Relaxed structures: Pnma ZrGe(001) on P63/mmc Os(0001)

2 cells of ZrGe(001) on 9 of Os(0001), with [1-10] along [11-20]; the film is strained by +4.9% and +0.1% in the plane and −1.3% along its normal. The learned potential PET-MAD placed the film on the substrate, for up to three pairs of terminations. DFT then relaxed up to 6 Å on each side of the interface, with the rest of the substrate held and the rest of the film rigid, and the same atoms of each slab alone.

The interface (20 Ge, 54 Os and 20 Zr atoms), relaxed in r2SCAN+rVV10:
94
Lattice="8.1854 0 0 -4.0927 7.0887 0 0 0 38.4" pbc="T T F"
Os 0.004 1.578 6.955
Os 2.732 1.578 6.955
Os 5.46 1.578 6.955
Os -1.361 3.941 6.955
Os 1.368 3.941 6.955
Os 4.096 3.941 6.955
Os -2.725 6.303 6.955
Os 0.004 6.303 6.955
Os 2.732 6.303 6.955
Os 1.367 0.789 9.042
Os 4.096 0.789 9.042
Os 6.824 0.789 9.042
Os 0.003 3.152 9.042
Os 2.731 3.152 9.042
Os 5.46 3.152 9.042
Os -1.361 5.515 9.042
Os 1.367 5.515 9.042
Os 4.096 5.515 9.042
Os 0.001 1.576 11.222
Os 2.729 1.576 11.222
Os 5.457 1.576 11.222
Os -1.364 3.938 11.222
Os 1.365 3.938 11.222
Os 4.093 3.938 11.222
Os -2.728 6.301 11.222
Os 0.001 6.301 11.222
Os 2.729 6.301 11.222
Os 1.39 0.782 13.415
Os 4.118 0.782 13.415
Os 6.84 0.771 13.416
Os 0.016 3.144 13.413
Os 2.744 3.145 13.418
Os 5.467 3.146 13.414
Os -1.341 5.511 13.416
Os 1.386 5.503 13.415
Os 4.102 5.503 13.412
Os 0.009 1.567 15.535
Os 2.768 1.591 15.545
Os 5.482 1.584 15.54
Os -1.364 3.938 15.536
Os -2.742 6.282 15.526
Os 0.039 6.312 15.549
Os 1.367 3.934 15.556
Os 4.085 3.947 15.577
Os 2.741 6.282 15.576
Os 1.427 0.757 17.59
Os -0.002 3.133 17.634
Os -1.356 5.556 17.589
Os 6.835 0.749 17.655
Os 4.156 0.802 17.724
Os 2.723 3.15 17.698
Os 5.436 3.169 17.654
Os 1.369 5.504 17.703
Os 4.105 5.515 17.728
Ge 2.811 0.052 19.719
Ge 5.817 1.79 19.743
Ge 1.202 3.825 19.751
Zr 0.293 1.193 19.928
Zr -1.528 4.379 19.933
Zr 1.412 6.411 20.623
Zr 3.534 2.737 20.664
Ge 4.118 5.515 20.687
Zr -1.836 6.823 22.34
Zr 0.232 3.289 22.388
Ge 7.699 0.542 22.46
Ge 5.671 4.04 22.46
Ge 2.686 2.337 23.333
Ge 0.639 5.883 23.329
Zr 5.346 1.499 23.518
Zr 3.284 5.047 23.556
Zr 0.393 1.052 24.989
Zr -1.654 4.596 24.989
Ge 3.091 0.241 25.091
Ge 1.045 3.785 25.091
Ge 6.16 2.014 26.118
Ge 4.114 5.558 26.118
Zr 3.463 2.826 26.218
Zr 1.416 6.371 26.218
Zr 0.21 3.307 27.667
Zr -1.836 6.851 27.667
Ge 7.748 0.573 27.769
Ge 5.701 4.117 27.769
Zr 5.289 1.516 28.832
Ge 2.593 2.323 28.797
Zr 3.243 5.06 28.832
Ge 0.546 5.867 28.797
Zr 0.376 1.047 30.348
Zr -1.671 4.591 30.348
Ge 2.993 0.191 30.91
Ge 0.946 3.735 30.91
Ge 6.159 2.02 31.44
Zr 3.556 2.88 31.361
Ge 4.112 5.564 31.44
Zr 1.51 6.425 31.361

The strained slab of Pnma ZrGe(001) alone (20 Ge and 20 Zr atoms), relaxed in r2SCAN+rVV10:
40
Lattice="8.1854 0 0 -4.0927 7.0887 0 0 0 25.6" pbc="T T F"
Ge 3.138 0.249 6.935
Ge 1.092 3.794 6.935
Zr 0.559 1.124 7.02
Zr -1.488 4.669 7.02
Ge 4.082 5.518 7.649
Ge 6.129 1.974 7.651
Zr 3.456 2.786 8.082
Zr 1.41 6.33 8.082
Ge 7.769 0.557 9.617
Zr 0.213 3.282 9.557
Ge 5.723 4.101 9.617
Zr -1.834 6.826 9.557
Ge 2.671 2.338 10.641
Ge 0.625 5.882 10.641
Zr 5.365 1.53 10.674
Zr 3.318 5.074 10.673
Zr 0.429 1.046 12.187
Zr -1.617 4.59 12.187
Ge 3.128 0.235 12.288
Ge 1.081 3.779 12.288
Ge 6.197 2.008 13.315
Ge 4.151 5.553 13.315
Zr 3.499 2.821 13.415
Zr 1.453 6.365 13.415
Zr 0.247 3.301 14.864
Zr -1.8 6.845 14.864
Ge 7.784 0.567 14.966
Ge 5.738 4.111 14.966
Zr 5.326 1.51 16.029
Ge 2.629 2.317 15.994
Zr 3.279 5.054 16.029
Ge 0.583 5.862 15.994
Zr 0.412 1.041 17.545
Zr -1.634 4.585 17.545
Ge 3.029 0.185 18.107
Ge 0.983 3.729 18.107
Ge 6.195 2.014 18.637
Zr 3.593 2.875 18.559
Ge 4.149 5.558 18.637
Zr 1.546 6.419 18.559
